Relaxed structures from a DFT study of these cases:
- AgNbO3 (P21/c)
- perovskite AgNbO3; stress-free
- ilmenite-type AgNbO3; stress-free
- 4H hexagonal AgNbO3; stress-free
- defect-pyrochlore AgNbO3; stress-free

They can include metastable forms, forms that only their symmetry keeps from distorting, and reference structures, such as a clean host or a free molecule. Many lattices were held, and may come from another functional. Learned potentials proposed many of the starting structures, and made any amorphous part.

A crystal, started in the perovskite structure (AgNbO3), loosely relaxed in PBEsol with the lattice free:
{"group": "Cc", "cell": {"a": 9.5, "b": 5.486, "c": 5.601, "beta": 124.44}, "sites": [["Ag", "4a", 0.2528, 0.25, 0.5105], ["Nb", "4a", 0.0096, 0.25, 0.7811], ["O", "4a", 0.031, 0.4624, 0.4889], ["O", "4a", 0.2467, 0.1781, 0.9888], ["O", "4a", 0.4591, 0.4657, 0.4889]]}

A crystal, started in the perovskite structure (AgNbO3), loosely relaxed in PBEsol with the lattice free:
{"group": "Pc", "cell": {"a": 5.574, "b": 5.458, "c": 7.904, "beta": 91.82}, "sites": [["Ag", "2a", 0.4872, 0.0017, 0.5068], ["Ag", "2a", 0.9962, 0.4976, 0.5013], ["Nb", "2a", 0.4801, 0.4975, 0.2737], ["Nb", "2a", 0.9778, 0.0037, 0.2303], ["O", "2a", 0.0006, 0.0724, 0.9975], ["O", "2a", 0.2143, 0.2865, 0.7167], ["O", "2a", 0.2857, 0.2095, 0.2882], ["O", "2a", 0.4988, 0.426, 0.0053], ["O", "2a", 0.7154, 0.2199, 0.7144], ["O", "2a", 0.7841, 0.2843, 0.2872]]}

A crystal, started in the perovskite structure (AgNbO3), relaxed in PBEsol with the lattice free:
{"group": "P2_1/c", "cell": {"a": 5.581, "b": 5.444, "c": 7.91, "beta": 91.86}, "sites": [["Ag", "4e", 0.2384, 0.2494, 0.0043], ["Nb", "4e", 0.2554, 0.7309, 0.2752], ["O", "4e", 0.0364, 0.0405, 0.7846], ["O", "4e", 0.2493, 0.6791, 0.0047], ["O", "4e", 0.4595, 0.0347, 0.2145]]}

A crystal, started in the perovskite structure (AgNbO3), relaxed in r2SCAN+rVV10 with the lattice free:
{"group": "P2_1/c", "cell": {"a": 5.572, "b": 5.49, "c": 7.916, "beta": 91.24}, "sites": [["Ag", "4e", 0.2408, 0.249, 0.5025], ["Nb", "4e", 0.2545, 0.7321, 0.2722], ["O", "4e", 0.0341, 0.0353, 0.7815], ["O", "4e", 0.2492, 0.6868, 0.0033], ["O", "4e", 0.462, 0.0353, 0.2184]]}

A crystal, started in the perovskite structure (AgNbO3), relaxed in LDA with the lattice free:
{"group": "P2_1/c", "cell": {"a": 5.539, "b": 5.385, "c": 7.818, "beta": 92.14}, "sites": [["Ag", "4e", 0.2391, 0.249, 0.0048], ["Nb", "4e", 0.2552, 0.7318, 0.2741], ["O", "4e", 0.0387, 0.0456, 0.7873], ["O", "4e", 0.2487, 0.6732, 0.0058], ["O", "4e", 0.456, 0.0359, 0.212]]}

A crystal, started in the ilmenite structure (AgNbO3), relaxed in PBEsol with the lattice free:
{"group": "P-1", "cell": {"a": 5.324, "b": 5.329, "c": 6.157, "alpha": 114.82, "beta": 90.55, "gamma": 119.9}, "sites": [["Ag", "2i", 0.3601, 0.2238, 0.0791], ["Nb", "2i", 0.1506, 0.8018, 0.4528], ["O", "2i", 0.0359, 0.9819, 0.2923], ["O", "2i", 0.1892, 0.6465, 0.7064], ["O", "2i", 0.442, 0.7576, 0.2936]]}

A crystal, started in the ilmenite structure (AgNbO3), loosely relaxed in r2SCAN+rVV10 with the lattice free:
{"group": "R-3", "cell": {"a": 5.349, "c": 16.084}, "sites": [["Ag", "6c", 0, 0, 0.3603], ["Nb", "6c", 0, 0, 0.1502], ["O", "18f", 0.0112, 0.6152, 0.4307]]}

A crystal, started in the ilmenite structure (AgNbO3), loosely relaxed in LDA with the lattice free:
{"group": "P-1", "cell": {"a": 5.288, "b": 5.291, "c": 6.04, "alpha": 115.46, "beta": 90.34, "gamma": 119.93}, "sites": [["Ag", "2i", 0.3608, 0.2239, 0.0819], ["Nb", "2i", 0.1506, 0.8014, 0.4522], ["O", "2i", 0.0373, 0.9823, 0.2891], ["O", "2i", 0.193, 0.6512, 0.7099], ["O", "2i", 0.4426, 0.7527, 0.2901]]}

A crystal, started in the hexagonal perovskite structure (AgNbO3), relaxed in PBEsol with the lattice free:
{"group": "Ama2", "cell": {"a": 9.822, "b": 10.281, "c": 5.59}, "sites": [["Ag", "4b", 0.25, 0.0142, 0.0279], ["Ag", "4b", 0.25, 0.1568, 0.5106], ["Nb", "8c", 0.0996, 0.3371, 0.9958], ["O", "4a", 0, 0, 0.465], ["O", "4b", 0.25, 0.2162, 0.1167], ["O", "4b", 0.25, 0.338, 0.7368], ["O", "4b", 0.25, 0.4525, 0.1374], ["O", "8c", 0.0019, 0.2354, 0.7565]]}

A crystal, started in the hexagonal perovskite structure (AgNbO3), loosely relaxed in r2SCAN+rVV10 with the lattice free:
{"group": "Ama2", "cell": {"a": 9.722, "b": 10.218, "c": 5.686}, "sites": [["Ag", "4b", 0.25, 0.0095, 0.0112], ["Ag", "4b", 0.25, 0.1618, 0.5065], ["Nb", "8c", 0.0986, 0.3357, 0.9981], ["O", "4a", 0, 0, 0.4528], ["O", "4b", 0.25, 0.2134, 0.1164], ["O", "4b", 0.25, 0.3395, 0.7455], ["O", "4b", 0.25, 0.4528, 0.1339], ["O", "8c", 0.0017, 0.228, 0.7682]]}

A crystal, started in the hexagonal perovskite structure (AgNbO3), loosely relaxed in LDA with the lattice free:
{"group": "Ama2", "cell": {"a": 9.781, "b": 10.226, "c": 5.488}, "sites": [["Ag", "4b", 0.25, 0.0165, 0.0339], ["Ag", "4b", 0.25, 0.1556, 0.5133], ["Nb", "8c", 0.1, 0.3379, 0.9948], ["O", "4a", 0, 0, 0.4614], ["O", "4b", 0.25, 0.2173, 0.1187], ["O", "4b", 0.25, 0.3379, 0.731], ["O", "4b", 0.25, 0.4535, 0.1393], ["O", "8c", 0.0028, 0.2342, 0.7558]]}

A crystal, started in the pyrochlore structure (AgNbO3), loosely relaxed in PBEsol with the lattice free:
{"group": "C2", "cell": {"a": 9.938, "b": 10.908, "c": 7.265, "beta": 132.77}, "sites": [["Ag", "4c", 0.0278, 0.1371, 0.3313], ["Ag", "4c", 0.2046, 0.319, 0.7282], ["Nb", "4c", 0.0262, 0.6281, 0.7849], ["Nb", "4c", 0.246, 0.8802, 0.7255], ["O", "2a", 0, 0.3561, 0], ["O", "2a", 0, 0.7105, 0], ["O", "2b", 0, 0.616, 0.5], ["O", "2b", 0, 0.9585, 0.5], ["O", "4c", 0.1789, 0.5251, 0.3614], ["O", "4c", 0.1944, 0.7784, 0.8864], ["O", "4c", 0.2149, 0.5234, 0.0122], ["O", "4c", 0.227, 0.7725, 0.5056]]}

A crystal, started in the pyrochlore structure (4 Ag, 4 Nb and 12 O atoms), relaxed in PBEsol with the lattice free:
20
Lattice="5.1763 5.2416 -0.0626 5.4351 -0.3158 4.8654 5.3938 -0.1588 -4.8178" pbc="T T T"
O 7.989 2.497 -4.79
Ag 7.04 0.914 -3.488
Ag 9.339 3.38 -3.293
O 5.294 -0.096 -2.404
Ag 6.817 3.089 -1.62
Nb 4.196 0.993 -1.385
Ag 8.984 1.174 -1.429
Nb 12.338 3.373 -0.902
O 8.635 5.077 -0.154
O 5.356 1.847 -0.079
O 10.675 3.22 -0.023
O 7.343 -0.19 0.06
O 8.01 2.437 0.297
Nb 9.236 3.62 1.184
Nb 6.545 1.099 1.305
O 5.273 -0.075 1.959
O 7.978 0.737 2.535
O 10.022 2.456 2.467
O 6.033 2.601 2.473
O 7.98 4.424 2.491

A crystal, started in the pyrochlore structure (4 Ag, 4 Nb and 12 O atoms), loosely relaxed in r2SCAN+rVV10 with the lattice free:
20
Lattice="5.2351 5.2585 -0.0126 5.3941 -0.1687 4.8806 5.3899 -0.1417 -4.8776" pbc="T T T"
Ag 7.028 1.079 -3.507
Ag 9.423 3.447 -3.387
O 5.402 -0.095 -2.281
Ag 6.756 3.42 -1.573
Nb 4.26 1.061 -1.391
Ag 9.037 1.24 -1.407
Nb 12.27 3.542 -0.982
O 3.432 -0.045 -0.051
O 13.407 2.387 -0.052
O 7.319 -0.069 -0.011
O 5.351 1.918 -0.034
O 10.646 3.292 -0.028
O 7.97 2.535 0.314
Nb 9.17 3.731 1.143
Nb 6.54 1.109 1.334
O 5.313 -0.08 2.028
O 8.013 0.7 2.496
O 6.038 2.62 2.5
O 9.983 2.555 2.458
O 7.985 4.535 2.496

A crystal, started in the pyrochlore structure (4 Ag, 4 Nb and 12 O atoms), loosely relaxed in LDA with the lattice free:
20
Lattice="5.1915 5.2225 -0.028 5.5082 -0.3377 4.9596 5.0717 0.148 -4.4496" pbc="T T T"
Ag 6.605 1.388 -3.054
Ag 9.073 3.802 -2.932
O 4.775 0.502 -2.518
Ag 8.846 1.481 -1.205
Ag 6.885 3.472 -1.22
Nb 3.956 1.207 -1.042
Nb 12.378 3.308 -0.721
O 8.585 4.833 -0.186
O 5.551 1.817 -0.146
O 2.833 2.437 0.268
O 10.823 3.062 0.535
O 12.58 4.844 0.532
O 8.111 2.294 0.649
Nb 6.637 1.126 1.387
Nb 9.287 3.714 1.358
O 5.104 0.096 1.977
O 5.935 2.727 2.445
O 7.735 4.526 2.441
O 7.611 1.068 3.077
O 9.347 2.79 3.056
